Relaxed structures from a DFT study of the aqueous cleavage of the Si-Si bond of SiH2(OH)-SiF3 (a cluster model of silicon) by HF2⁻; 3 further explicit waters

They can include metastable forms and fragments. Learned potentials proposed many of the starting structures.

The reactants' complex (5 F, 10 H, 4 O and 2 Si atoms, charge -1, singlet), relaxed in B3LYP-D4 in a continuum of water:
21
pbc="F F F"
O 2.202 -1.265 -1.187
Si 0.562 -1.266 -0.945
Si -0.324 0.833 -1.432
F -1.331 1.635 -0.466
F -1.208 0.733 -2.795
F 0.774 1.932 -1.883
F 1.045 1.127 0.758
F -0.193 0.658 2.637
O 3.557 0.506 0.376
O -2.555 -0.495 1.996
O -2.26 -1.192 -0.646
H 2.766 -0.651 -0.65
H 0.217 -1.68 0.431
H 0.052 -2.237 -1.938
H -3.237 0.181 2.127
H 3.998 1.199 -0.139
H 2.67 0.879 0.61
H 0.389 0.877 1.766
H -1.711 -0.054 2.247
H -2.431 -0.924 0.29
H -2.984 -0.8 -1.157

The products' complex (5 F, 10 H, 4 O and 2 Si atoms, charge -1, singlet), relaxed in B3LYP-D4 in a continuum of water:
21
pbc="F F F"
O -1.16 -0.495 0.885
Si -0.792 0.246 2.378
Si -1.212 1.149 -1.307
F -1.184 2.083 -2.613
F -1.569 -0.289 -1.894
F -2.48 1.673 -0.493
F 0.877 0.383 1.842
F -2.453 0.091 2.893
O 2.702 1.122 -0.087
O 1.67 -0.423 -2.214
O 0.639 -2.16 -0.353
H 2.044 0.894 0.6
H -0.349 -0.605 3.51
H -0.884 1.725 2.457
H 2.35 -0.864 -2.744
H 0.12 -2.885 -0.733
H 1.316 -1.125 -1.612
H 0.049 1.307 -0.625
H -2.058 -0.859 0.869
H 2.394 0.626 -0.878
H -0.02 -1.593 0.116

An intermediate (5 F, 10 H, 4 O and 2 Si atoms, charge -1, singlet), relaxed in B3LYP-D4 in a continuum of water:
21
pbc="F F F"
O -0.035 -1.183 -0.061
Si -1.416 -0.571 0.699
Si -0.494 -1.547 2.785
F -1.42 -1.394 4.133
F 0.943 -0.986 3.347
F -0.201 -3.163 2.809
F -2.02 0.1 -0.818
F 0.509 -0.877 -2.781
O 1.428 1.25 -2.188
O 2.212 0.41 0.284
O -0.95 2.436 -1.711
H -0.01 -1.107 -1.039
H -2.642 -1.4 0.852
H -1.405 0.783 1.318
H 0.927 0.058 -2.564
H 0.615 1.793 -1.999
H 1.821 1.054 -1.297
H 3.031 -0.107 0.304
H 1.485 -0.256 0.273
H -1.408 1.637 -1.366
H -0.97 3.072 -0.979

An intermediate (5 F, 10 H, 4 O and 2 Si atoms, charge -1, singlet), relaxed in B3LYP-D4 in a continuum of water:
21
pbc="F F F"
O 0.377 -1.094 1.718
Si -0.841 -1.235 2.789
Si -2.22 1.635 -1.595
F -1.488 2.201 -0.164
F -0.813 1.812 -2.551
F -1.939 -0.012 -1.257
F -1.99 -0.133 2.45
F 2.181 -1.107 -2.129
O 1.745 1.203 -1.72
O -0.016 -1.931 -0.715
O 1.026 1.507 0.838
H 0.257 -1.459 0.778
H -0.328 -0.9 4.127
H -1.514 -2.546 2.704
H 1.999 -0.087 -1.959
H 0.887 1.43 -2.137
H 1.567 1.307 -0.74
H -0.685 -1.28 -1.007
H 0.782 -1.729 -1.25
H 0.125 1.813 0.616
H 0.887 0.607 1.205

An intermediate (5 F, 10 H, 4 O and 2 Si atoms, charge -1, singlet), relaxed in B3LYP-D4 in a continuum of water:
21
pbc="F F F"
O 1.158 -1.164 -0.594
Si 1.861 -0.893 0.937
Si -2.667 -1.802 -0.593
F -2.097 -0.881 0.722
F -1.194 -2.62 -0.838
F -2.333 -0.576 -1.752
F 1.314 -2.447 1.491
F 2.405 0.689 0.355
O 0.437 2.411 -0.37
O 0.054 0.574 -2.033
O -1.56 1.771 1.359
H -0.277 2.245 0.301
H 3.277 -1.289 1.126
H 1.059 -0.212 1.983
H -0.888 0.269 -2.013
H -1.752 0.833 1.159
H 0.133 1.421 -1.413
H 1.229 1.957 -0.004
H 0.516 -1.9 -0.615
H 0.572 -0.154 -1.485
H -1.249 1.769 2.278

An intermediate (5 F, 10 H, 4 O and 2 Si atoms, charge -1, singlet), relaxed in B3LYP-D4 in a continuum of water:
21
pbc="F F F"
O -0.116 -0.535 -1.422
Si 0.942 -1.719 -1.16
Si -0.316 -1.163 2.95
F 1.33 -1.465 2.933
F -0.425 -0.696 4.554
F -0.818 -2.744 3.159
F 0.277 -2.865 -0.2
F -1.601 -0.481 -3.322
O -1.459 0.49 0.443
O -0.541 2.898 0.362
O 0.888 2.034 -1.771
H -0.969 -0.516 -2.521
H 1.307 -2.428 -2.408
H 2.133 -1.254 -0.417
H 0.027 3.118 1.117
H -1.141 0.005 1.299
H -1.131 1.459 0.5
H -0.913 0.05 -0.343
H 0.079 2.713 -0.393
H 0.596 1.093 -1.691
H 1.852 2.007 -1.671
